Relaxed structures from a DFT study of one Cd atom on free-standing monolayer h-BN with a 21.8° tilt boundary of pentagons and heptagons, with B-B bonds

They can include metastable forms and reference structures, such as a clean host or a free molecule. Learned potentials proposed many of the starting structures, and made any amorphous part.

A slab (48 B, 1 Cd and 48 N atoms), relaxed in r2SCAN+rVV10:
97
Lattice="13.252 0 0 0 19.331 0 0 0 14" pbc="T T F"
N 3.402 9.653 4.565
N 10.028 9.653 4.562
B 4.265 8.543 4.672
B 10.891 8.543 4.668
N 5.638 8.935 4.729
N 12.264 8.935 4.725
B 4.265 10.756 4.719
B 10.891 10.756 4.716
B 2.007 9.648 4.825
B 8.633 9.648 4.825
N 5.638 10.364 4.759
N 12.264 10.364 4.756
N 3.773 7.25 4.879
N 10.399 7.25 4.875
B 0.029 7.963 4.941
B 6.655 7.963 4.944
B 2.347 7.123 5.031
B 8.974 7.123 5.03
N 1.439 8.284 4.955
N 8.065 8.284 4.956
N 1.439 11.007 5.007
N 8.065 11.007 5.007
B 0.029 11.328 5.003
B 6.655 11.328 5.006
N 3.773 12.04 4.976
N 10.399 12.04 4.973
B 11.374 6.238 5.145
N 6.16 6.585 5.122
N 12.787 6.584 5.117
B 2.347 12.166 5.121
B 8.973 12.165 5.121
B 4.748 6.239 5.151
N 6.16 12.701 5.224
N 12.787 12.701 5.22
N 1.878 5.786 5.303
N 8.504 5.786 5.304
B 4.748 13.047 5.262
B 11.374 13.046 5.258
B 0.466 5.509 5.359
B 7.092 5.51 5.364
N 1.878 13.497 5.419
N 8.504 13.497 5.42
B 2.831 4.72 5.542
B 9.457 4.72 5.54
N 4.267 4.922 5.472
N 10.893 4.921 5.465
B 0.466 13.774 5.474
B 7.092 13.773 5.479
N 13.249 4.167 5.647
N 4.267 14.36 5.596
N 10.893 14.36 5.591
B 5.217 3.86 5.723
B 11.844 3.859 5.714
N 6.623 4.17 5.658
B 2.831 14.563 5.665
B 9.457 14.562 5.664
N 6.623 15.113 5.776
N 13.249 15.115 5.766
B 5.218 15.424 5.837
B 11.844 15.424 5.829
B 0.931 3.115 5.944
N 2.352 3.413 5.9
N 8.978 3.414 5.901
N 4.754 2.524 6.039
N 11.379 2.524 6.03
B 7.557 3.118 5.955
N 2.352 15.871 6.017
N 8.978 15.87 6.018
B 0.931 16.17 6.049
B 7.557 16.168 6.06
N 4.754 16.764 6.13
N 11.379 16.764 6.122
B 5.664 1.386 6.248
B 12.289 1.387 6.234
B 3.326 2.395 6.207
B 9.952 2.396 6.203
N 0.446 1.768 6.257
N 7.074 1.771 6.274
B 3.326 16.897 6.298
B 9.952 16.895 6.295
N 0.447 17.525 6.328
N 7.074 17.523 6.344
B 5.664 17.907 6.301
B 12.289 17.907 6.288
N 5.115 19.315 6.411
N 11.741 19.315 6.405
B 1.441 0.818 6.63
B 8.07 0.817 6.618
B 3.675 19.318 6.642
B 10.3 19.318 6.64
N 2.843 1.163 6.675
N 9.469 1.164 6.67
N 2.843 18.143 6.728
N 9.469 18.143 6.724
B 1.441 18.488 6.666
B 8.07 18.488 6.654
Cd 0.643 0.047 9.438

A slab (48 B, 1 Cd and 48 N atoms), relaxed in r2SCAN+rVV10:
97
Lattice="13.252 0 0 0 19.331 0 0 0 14" pbc="T T F"
N 10.022 9.665 4.547
N 3.396 9.665 4.553
B 4.259 8.558 4.685
B 10.885 8.558 4.684
N 5.632 8.95 4.732
N 12.258 8.951 4.732
N 5.632 10.38 4.732
N 12.258 10.38 4.728
B 4.259 10.772 4.685
B 10.885 10.773 4.677
B 2.002 9.665 4.818
B 8.628 9.666 4.814
N 3.767 7.27 4.923
N 10.393 7.271 4.926
N 3.767 12.061 4.923
N 10.393 12.062 4.913
B 0.023 7.983 4.972
B 6.649 7.983 4.971
N 1.433 8.304 4.979
N 8.059 8.305 4.978
N 1.433 11.027 4.977
N 8.059 11.027 4.973
B 0.023 11.348 4.966
B 6.649 11.348 4.968
B 2.342 7.144 5.078
B 8.968 7.145 5.079
B 2.342 12.187 5.076
B 8.968 12.187 5.07
B 4.742 6.262 5.211
B 11.368 6.263 5.212
N 6.155 6.608 5.177
N 12.781 6.608 5.178
N 6.154 12.723 5.173
N 12.781 12.724 5.168
B 4.742 13.069 5.209
B 11.368 13.07 5.201
B 0.46 5.535 5.431
B 7.086 5.536 5.435
N 1.872 5.811 5.373
N 8.498 5.813 5.376
N 1.872 13.52 5.368
N 8.498 13.52 5.367
B 0.46 13.796 5.423
B 7.086 13.795 5.429
N 4.261 4.949 5.547
N 10.887 4.95 5.548
N 4.261 14.382 5.544
N 10.887 14.383 5.537
B 2.825 4.746 5.619
B 9.451 4.748 5.623
B 2.825 14.585 5.615
B 9.451 14.585 5.613
N 6.617 4.197 5.737
N 13.243 4.195 5.727
N 6.617 15.135 5.732
N 13.243 15.137 5.72
B 5.212 3.886 5.798
B 11.838 3.886 5.793
B 5.212 15.445 5.794
B 11.837 15.446 5.785
B 0.925 3.14 6.016
B 7.551 3.144 6.031
N 2.346 3.439 5.978
N 8.972 3.442 5.985
N 2.346 15.892 5.974
N 8.973 15.89 5.978
B 0.925 16.191 6.011
B 7.551 16.188 6.025
N 4.748 2.548 6.104
N 11.373 2.549 6.1
N 4.748 16.783 6.101
N 11.373 16.783 6.094
B 5.658 1.406 6.293
B 12.283 1.407 6.281
N 0.44 1.789 6.312
N 7.068 1.792 6.33
B 3.32 2.417 6.27
B 9.946 2.418 6.273
B 3.32 16.914 6.267
B 9.946 16.913 6.268
N 0.44 17.542 6.308
N 7.068 17.539 6.327
B 5.658 17.925 6.291
B 12.283 17.924 6.278
N 5.11 0 6.428
N 11.735 0 6.424
B 3.669 0 6.656
B 10.294 0 6.659
B 1.435 0.831 6.663
B 8.064 0.83 6.656
N 2.837 1.176 6.716
N 9.463 1.177 6.717
N 2.837 18.155 6.714
N 9.463 18.154 6.715
B 1.435 18.5 6.662
B 8.064 18.5 6.655
Cd 0.665 19.32 9.453

A slab (48 B, 1 Cd and 48 N atoms), relaxed in r2SCAN+rVV10:
97
Lattice="13.252 0 0 0 19.331 0 0 0 14" pbc="T T F"
Cd 2.188 0.018 5.305
N 3.39 9.651 6.512
N 10.017 9.651 6.509
B 4.253 10.761 6.613
B 10.88 10.761 6.611
B 4.253 8.548 6.67
B 10.88 8.548 6.668
N 5.626 8.941 6.707
N 12.253 8.94 6.706
N 5.626 10.369 6.671
N 12.253 10.369 6.67
B 1.996 9.656 6.772
B 8.622 9.656 6.77
N 3.761 12.055 6.815
N 10.388 12.055 6.816
N 3.762 7.264 6.93
N 10.388 7.265 6.931
N 1.427 11.021 6.898
N 8.053 11.02 6.897
B 0.018 11.342 6.884
B 6.644 11.342 6.883
B 0.018 7.976 6.957
B 6.644 7.976 6.956
N 1.428 8.297 6.959
N 8.054 8.298 6.958
B 2.336 12.183 6.969
B 8.962 12.182 6.969
B 2.336 7.139 7.075
B 8.962 7.139 7.076
N 6.149 12.721 7.057
N 12.775 12.721 7.059
B 4.736 13.068 7.084
B 11.363 13.067 7.087
B 4.737 6.258 7.215
B 11.363 6.258 7.218
N 6.149 6.604 7.177
N 12.776 6.604 7.179
N 1.867 13.52 7.241
N 8.492 13.519 7.24
B 0.455 13.796 7.301
B 7.08 13.796 7.298
B 0.455 5.531 7.434
B 7.08 5.532 7.433
N 1.867 5.807 7.375
N 8.492 5.808 7.377
N 4.255 14.385 7.404
N 10.882 14.384 7.406
N 4.255 4.944 7.547
B 2.82 14.587 7.479
B 9.446 14.586 7.478
B 2.82 4.741 7.618
B 9.446 4.743 7.621
N 10.882 4.945 7.552
N 6.611 15.137 7.591
N 13.238 15.136 7.597
N 6.611 4.191 7.728
N 13.238 4.191 7.732
B 5.206 15.447 7.658
B 11.832 15.446 7.661
B 5.206 3.88 7.788
B 11.833 3.881 7.792
N 2.341 15.893 7.844
N 8.966 15.891 7.838
B 0.919 16.187 7.9
B 7.545 16.188 7.891
B 0.92 3.136 8.017
B 7.546 3.136 8.012
N 2.341 3.432 7.974
N 8.967 3.435 7.974
N 4.741 16.78 7.982
N 11.369 16.78 7.979
N 4.741 2.54 8.084
N 11.369 2.541 8.085
B 9.941 16.908 8.145
B 3.315 16.908 8.157
N 0.436 17.532 8.226
N 7.061 17.534 8.213
B 5.651 17.918 8.192
B 12.278 17.918 8.193
B 5.652 1.397 8.252
B 12.278 1.397 8.254
N 0.436 1.782 8.303
N 7.061 1.781 8.294
B 3.315 2.407 8.257
B 9.941 2.409 8.251
N 5.101 19.32 8.364
N 11.729 19.32 8.358
B 1.433 0.815 8.613
B 8.058 0.815 8.602
N 2.832 18.137 8.639
N 9.456 18.14 8.612
B 1.433 18.486 8.575
B 8.058 18.487 8.561
B 3.663 19.316 8.607
B 10.288 19.316 8.586
N 2.832 1.162 8.695
N 9.457 1.161 8.674

A slab (48 B, 1 Cd and 48 N atoms), relaxed in r2SCAN+rVV10:
97
Lattice="13.252 0 0 0 19.331 0 0 0 14" pbc="T T F"
Cd 2.268 0.08 5.304
N 3.403 9.658 6.521
N 10.029 9.658 6.52
B 4.266 10.768 6.624
B 10.892 10.768 6.624
B 4.266 8.555 6.676
B 10.892 8.555 6.677
N 5.638 8.947 6.713
N 12.265 8.947 6.715
N 5.638 10.376 6.681
N 12.265 10.376 6.682
B 2.008 9.663 6.782
B 8.634 9.663 6.779
N 3.774 12.062 6.828
N 10.4 12.061 6.828
N 3.774 7.271 6.933
N 10.4 7.272 6.935
N 1.44 11.027 6.91
N 8.066 11.027 6.907
B 0.03 11.348 6.896
B 6.656 11.348 6.893
B 0.03 7.983 6.962
B 6.656 7.983 6.96
N 1.44 8.304 6.965
N 8.066 8.304 6.963
B 2.349 12.189 6.982
B 8.975 12.188 6.98
B 2.348 7.145 7.078
B 8.974 7.146 7.078
N 6.161 12.727 7.068
N 12.788 12.727 7.071
B 4.749 13.074 7.097
B 11.375 13.073 7.098
B 4.749 6.264 7.216
B 11.375 6.265 7.218
N 6.161 6.61 7.178
N 12.788 6.61 7.181
N 1.879 13.526 7.253
N 8.505 13.526 7.251
B 0.467 13.802 7.312
B 7.093 13.802 7.309
B 0.467 5.537 7.433
B 7.093 5.537 7.431
N 1.879 5.813 7.375
N 8.505 5.814 7.375
N 4.268 14.391 7.415
N 10.894 14.39 7.416
N 4.268 4.95 7.546
N 10.894 4.951 7.548
B 2.832 14.593 7.488
B 9.458 14.592 7.487
B 2.832 4.747 7.616
B 9.458 4.749 7.617
N 6.623 15.143 7.6
N 13.25 15.143 7.604
N 6.624 4.197 7.724
N 13.251 4.197 7.728
B 5.218 15.453 7.666
B 11.845 15.452 7.667
B 5.218 3.886 7.785
B 11.845 3.887 7.787
N 2.353 15.9 7.849
N 8.979 15.898 7.844
B 0.932 16.194 7.904
B 7.558 16.195 7.897
B 0.932 3.142 8.013
B 7.558 3.142 8.006
N 2.353 3.438 7.97
N 8.979 3.44 7.966
N 4.754 16.787 7.986
N 11.381 16.787 7.983
N 4.754 2.546 8.081
N 11.381 2.547 8.079
B 9.953 16.915 8.149
B 5.664 1.403 8.25
B 12.291 1.403 8.25
B 9.953 2.415 8.245
B 3.327 16.916 8.16
N 0.449 17.54 8.227
N 7.074 17.541 8.216
B 5.664 17.925 8.194
B 12.29 17.925 8.194
N 0.449 1.788 8.3
N 7.074 1.787 8.29
B 3.327 2.414 8.255
N 5.114 19.327 8.364
N 11.741 19.327 8.357
B 1.445 0.823 8.613
B 8.07 0.822 8.6
N 2.844 18.145 8.641
N 9.469 18.147 8.614
B 1.445 18.494 8.575
B 8.07 18.494 8.562
B 3.676 19.323 8.608
B 10.3 19.324 8.585
N 2.845 1.169 8.696
N 9.469 1.168 8.671

A slab (48 B, 1 Cd and 48 N atoms), relaxed in r2SCAN+rVV10:
97
Lattice="13.252 0 0 0 19.331 0 0 0 14" pbc="T T F"
Cd 8.904 19.322 5.31
N 3.432 9.661 6.526
N 10.058 9.661 6.526
B 4.295 10.769 6.639
B 10.921 10.769 6.639
B 4.295 8.556 6.671
B 10.921 8.556 6.67
N 5.668 8.948 6.714
N 12.294 8.948 6.712
N 5.668 10.377 6.694
N 12.294 10.377 6.693
B 2.038 9.664 6.785
B 8.664 9.663 6.786
N 3.803 7.27 6.918
N 10.429 7.27 6.916
N 1.469 11.027 6.924
N 8.095 11.027 6.925
B 0.059 11.348 6.912
B 6.686 11.348 6.913
N 3.803 12.061 6.853
N 10.429 12.061 6.853
B 0.059 7.982 6.953
B 6.686 7.982 6.954
N 1.469 8.304 6.958
N 8.095 8.304 6.958
B 2.378 12.188 7.004
B 9.004 12.188 7.005
B 2.378 7.145 7.065
B 9.004 7.144 7.064
N 6.191 12.726 7.096
N 12.817 12.726 7.095
B 4.778 13.072 7.126
B 11.404 13.073 7.124
B 4.779 6.263 7.201
B 11.404 6.262 7.198
N 6.191 6.608 7.164
N 12.817 6.608 7.162
N 1.908 13.524 7.28
N 8.534 13.525 7.28
B 0.496 13.8 7.338
B 7.122 13.8 7.34
B 0.496 5.536 7.415
B 7.122 5.535 7.415
N 1.908 5.812 7.359
N 8.534 5.811 7.357
N 4.297 14.388 7.447
N 10.923 14.389 7.445
N 4.297 4.949 7.531
N 10.923 4.948 7.527
B 2.861 14.59 7.518
B 9.487 14.591 7.518
B 2.861 4.747 7.601
B 9.487 4.745 7.598
N 0.027 15.141 7.631
N 6.654 15.141 7.635
N 0.027 4.195 7.709
N 6.654 4.195 7.711
B 5.248 15.45 7.698
B 11.873 15.451 7.696
B 5.248 3.885 7.773
B 11.874 3.884 7.77
N 2.382 15.896 7.877
N 9.008 15.897 7.882
B 0.961 16.193 7.926
B 7.587 16.192 7.934
B 0.961 3.141 7.995
B 7.587 3.141 7.999
N 2.382 3.439 7.954
N 9.009 3.437 7.954
N 4.784 16.786 8.011
N 11.409 16.786 8.013
N 4.784 2.546 8.07
N 11.409 2.546 8.07
B 5.694 1.403 8.247
B 12.319 1.403 8.246
B 3.356 2.415 8.236
B 9.983 2.414 8.243
B 3.356 16.915 8.176
B 9.983 16.915 8.188
N 0.477 17.541 8.239
B 5.694 17.925 8.214
B 12.319 17.925 8.213
N 0.477 1.788 8.284
N 7.104 1.788 8.292
N 7.104 17.539 8.251
N 5.144 19.328 8.366
N 11.769 19.328 8.372
B 1.474 0.825 8.601
B 8.101 0.825 8.612
N 2.872 18.15 8.634
B 1.473 18.497 8.578
B 8.1 18.495 8.592
B 3.703 19.326 8.594
B 10.331 19.326 8.615
N 2.872 1.171 8.668
N 9.5 1.172 8.69
N 9.5 18.147 8.661

A slab (48 B, 1 Cd and 48 N atoms), relaxed in r2SCAN+rVV10:
97
Lattice="13.252 0 0 0 19.331 0 0 0 14" pbc="T T F"
Cd 2.305 0.051 5.306
N 3.379 9.659 6.52
N 10.005 9.659 6.516
B 4.242 10.768 6.63
B 10.868 10.768 6.627
B 4.242 8.555 6.668
B 10.868 8.555 6.665
N 5.615 8.947 6.708
N 12.241 8.947 6.708
N 5.614 10.376 6.685
N 12.241 10.376 6.684
B 1.984 9.663 6.781
B 8.611 9.663 6.776
N 3.75 12.061 6.842
N 10.376 12.061 6.839
N 3.75 7.269 6.918
N 10.376 7.27 6.916
N 1.416 11.026 6.917
N 8.042 11.026 6.913
B 0.006 11.348 6.903
B 6.632 11.348 6.901
B 0.006 7.982 6.952
B 6.632 7.982 6.95
N 1.416 8.303 6.957
N 8.042 8.303 6.953
B 2.325 12.188 6.994
B 8.951 12.188 6.991
B 2.324 7.144 7.066
B 8.951 7.144 7.063
N 6.137 12.726 7.082
N 12.764 12.726 7.084
B 4.725 13.072 7.112
B 11.351 13.072 7.112
B 4.725 6.262 7.201
B 11.351 6.263 7.202
N 6.137 6.608 7.163
N 12.764 6.608 7.165
N 1.855 13.525 7.269
N 8.481 13.524 7.266
B 0.443 13.801 7.328
B 7.069 13.801 7.325
B 0.443 5.536 7.419
B 7.069 5.536 7.416
N 1.855 5.811 7.361
N 8.481 5.812 7.359
N 4.244 14.389 7.433
N 10.87 14.388 7.433
N 4.244 4.948 7.533
N 10.87 4.949 7.534
B 2.808 14.591 7.506
B 9.434 14.59 7.505
B 2.808 4.745 7.604
B 9.434 4.747 7.603
N 6.6 15.141 7.618
N 13.226 15.141 7.623
N 6.6 4.195 7.712
N 13.227 4.196 7.716
B 5.194 15.451 7.684
B 11.821 15.45 7.686
B 5.194 3.885 7.774
B 11.821 3.886 7.776
N 2.329 15.898 7.87
N 8.955 15.896 7.864
B 0.908 16.192 7.922
B 7.534 16.193 7.915
B 0.908 3.141 8.004
B 7.534 3.141 7.997
N 2.329 3.438 7.961
N 8.955 3.439 7.957
N 4.73 16.786 8.003
N 11.357 16.785 8
N 4.73 2.546 8.074
N 11.357 2.546 8.072
B 5.64 1.403 8.247
B 12.267 1.403 8.248
B 3.303 2.414 8.248
B 9.929 2.415 8.238
B 3.303 16.915 8.178
B 9.929 16.914 8.166
N 0.425 17.539 8.241
N 7.05 17.54 8.23
B 5.64 17.924 8.206
B 12.267 17.924 8.206
N 0.425 1.788 8.296
N 7.05 1.787 8.285
N 5.09 19.327 8.369
N 11.717 19.327 8.362
B 1.421 0.824 8.614
B 8.046 0.823 8.599
N 9.445 18.148 8.626
B 1.421 18.494 8.586
B 8.046 18.495 8.571
B 3.652 19.325 8.613
B 10.276 19.325 8.59
N 2.821 1.171 8.694
N 9.445 1.169 8.667
N 2.82 18.146 8.653

A slab (48 B, 1 Cd and 48 N atoms), relaxed in r2SCAN+rVV10:
97
Lattice="13.252 0 0 0 19.331 0 0 0 14" pbc="T T F"
Cd 2.26 19.308 5.314
N 3.391 9.667 6.525
N 10.017 9.667 6.525
B 4.254 10.775 6.647
B 10.88 10.775 6.647
B 4.254 8.561 6.661
B 10.88 8.561 6.663
N 5.627 8.953 6.707
N 12.253 8.954 6.709
N 5.627 10.382 6.698
N 12.253 10.382 6.698
B 1.997 9.668 6.785
B 8.623 9.668 6.786
N 3.762 7.273 6.898
N 10.389 7.274 6.903
B 0.019 7.986 6.943
B 6.644 7.986 6.942
N 1.429 8.307 6.949
N 8.054 8.308 6.95
N 1.428 11.03 6.934
N 8.054 11.03 6.934
B 0.019 11.352 6.925
B 6.644 11.352 6.924
N 3.762 12.065 6.871
N 10.388 12.065 6.871
B 2.337 7.147 7.047
B 2.337 12.191 7.023
B 8.963 12.191 7.023
N 6.15 6.611 7.145
N 12.776 6.611 7.147
B 8.963 7.148 7.05
N 6.15 12.729 7.116
N 12.776 12.729 7.117
B 4.737 13.075 7.148
B 11.364 13.074 7.149
B 4.737 6.264 7.177
B 11.364 6.265 7.182
N 1.867 5.813 7.335
N 8.493 5.814 7.339
N 1.867 13.527 7.306
N 8.493 13.526 7.306
B 0.455 5.537 7.396
B 7.081 5.537 7.395
B 0.455 13.802 7.364
B 7.081 13.802 7.364
N 4.256 4.949 7.503
N 10.883 4.95 7.509
N 4.256 14.39 7.475
N 10.883 14.389 7.476
B 2.821 14.593 7.547
B 9.447 14.591 7.547
B 2.821 4.746 7.575
B 9.447 4.749 7.58
N 6.612 4.197 7.69
N 13.239 4.197 7.692
N 6.612 15.143 7.658
N 13.239 15.142 7.661
B 5.207 15.453 7.723
B 11.833 15.452 7.724
B 5.207 3.886 7.75
B 11.833 3.887 7.755
N 2.342 3.439 7.935
N 8.967 3.442 7.937
N 2.342 15.899 7.908
N 8.967 15.898 7.904
B 0.92 3.144 7.983
B 7.546 3.144 7.98
B 0.92 16.195 7.957
B 7.546 16.195 7.951
N 4.742 16.789 8.035
N 11.37 16.788 8.033
N 4.742 2.549 8.057
N 11.37 2.55 8.058
B 5.652 1.408 8.242
B 12.279 1.408 8.243
B 3.316 2.418 8.23
B 9.942 2.419 8.225
B 3.316 16.918 8.209
B 9.942 16.918 8.199
B 5.652 17.929 8.228
B 12.279 17.929 8.229
N 0.437 1.793 8.285
N 7.062 1.792 8.278
N 0.437 17.543 8.268
N 7.062 17.544 8.258
N 5.102 0.002 8.377
N 11.73 0.002 8.371
B 3.664 0.001 8.62
B 10.289 0.001 8.6
B 1.434 0.831 8.611
B 8.059 0.831 8.601
N 9.457 18.156 8.649
B 1.433 18.502 8.602
B 8.059 18.503 8.59
N 2.833 1.179 8.686
N 9.457 1.177 8.665
N 2.833 18.154 8.674

A slab (48 B and 48 N atoms), relaxed in r2SCAN+rVV10:
96
Lattice="13.252 0 0 0 19.331 0 0 0 14" pbc="T T F"
N 3.402 9.656 5.921
N 10.028 9.656 5.92
B 4.265 10.766 6.02
B 10.891 10.767 6.019
B 4.265 8.554 6.083
B 10.891 8.554 6.082
N 5.638 8.947 6.119
N 12.264 8.947 6.119
N 5.638 10.375 6.08
N 12.264 10.375 6.079
B 2.008 9.662 6.183
B 8.634 9.662 6.182
N 3.773 12.061 6.22
N 10.399 12.061 6.219
N 3.773 7.272 6.349
N 10.399 7.272 6.349
N 1.439 11.026 6.306
N 8.065 11.026 6.306
B 0.029 11.348 6.291
B 6.655 11.348 6.291
B 0.029 7.984 6.372
B 6.655 7.984 6.373
N 1.439 8.305 6.374
N 8.065 8.305 6.373
B 2.348 12.188 6.375
B 8.974 12.188 6.375
B 2.348 7.148 6.495
B 8.974 7.148 6.494
N 6.161 12.727 6.463
N 12.787 12.726 6.463
B 4.748 13.073 6.49
B 11.374 13.073 6.49
B 4.749 6.267 6.638
B 11.375 6.267 6.638
N 6.161 6.613 6.598
N 12.787 6.613 6.598
N 1.878 13.525 6.646
N 8.504 13.525 6.645
B 0.466 13.801 6.705
B 7.092 13.801 6.704
N 1.878 5.817 6.798
N 8.504 5.817 6.798
N 4.267 14.39 6.809
N 10.893 14.39 6.809
B 0.466 5.541 6.855
B 7.092 5.541 6.855
B 2.831 14.591 6.882
B 9.458 14.591 6.881
B 2.832 4.752 7.043
B 9.458 4.752 7.043
N 4.267 4.955 6.973
N 10.893 4.955 6.973
N 6.623 15.142 6.996
N 13.249 15.142 6.997
B 5.218 15.452 7.061
B 11.844 15.451 7.062
B 5.218 3.89 7.21
B 11.844 3.89 7.211
N 6.624 4.201 7.151
N 13.25 4.201 7.151
N 2.352 15.897 7.242
N 8.978 15.897 7.241
B 0.931 16.193 7.294
B 7.557 16.193 7.294
B 0.931 3.145 7.431
B 7.558 3.145 7.43
N 2.353 3.444 7.393
N 8.979 3.444 7.393
N 4.754 16.786 7.379
N 11.38 16.786 7.379
N 4.754 2.549 7.498
N 11.38 2.549 7.498
B 3.327 16.914 7.546
B 9.953 16.914 7.546
N 0.447 17.54 7.615
N 7.073 17.54 7.614
B 5.663 17.924 7.59
B 12.29 17.924 7.59
B 5.664 1.404 7.659
B 12.29 1.404 7.659
N 0.448 1.789 7.705
N 7.074 1.789 7.705
B 3.327 2.416 7.664
B 9.953 2.416 7.664
N 5.115 19.327 7.759
N 11.741 19.327 7.76
B 1.444 0.821 8.008
B 8.07 0.821 8.007
N 2.842 18.146 8.011
N 9.468 18.146 8.011
B 1.444 18.493 7.961
B 8.07 18.493 7.961
B 3.674 19.322 7.989
B 10.3 19.322 7.988
N 2.843 1.166 8.08
N 9.469 1.166 8.08
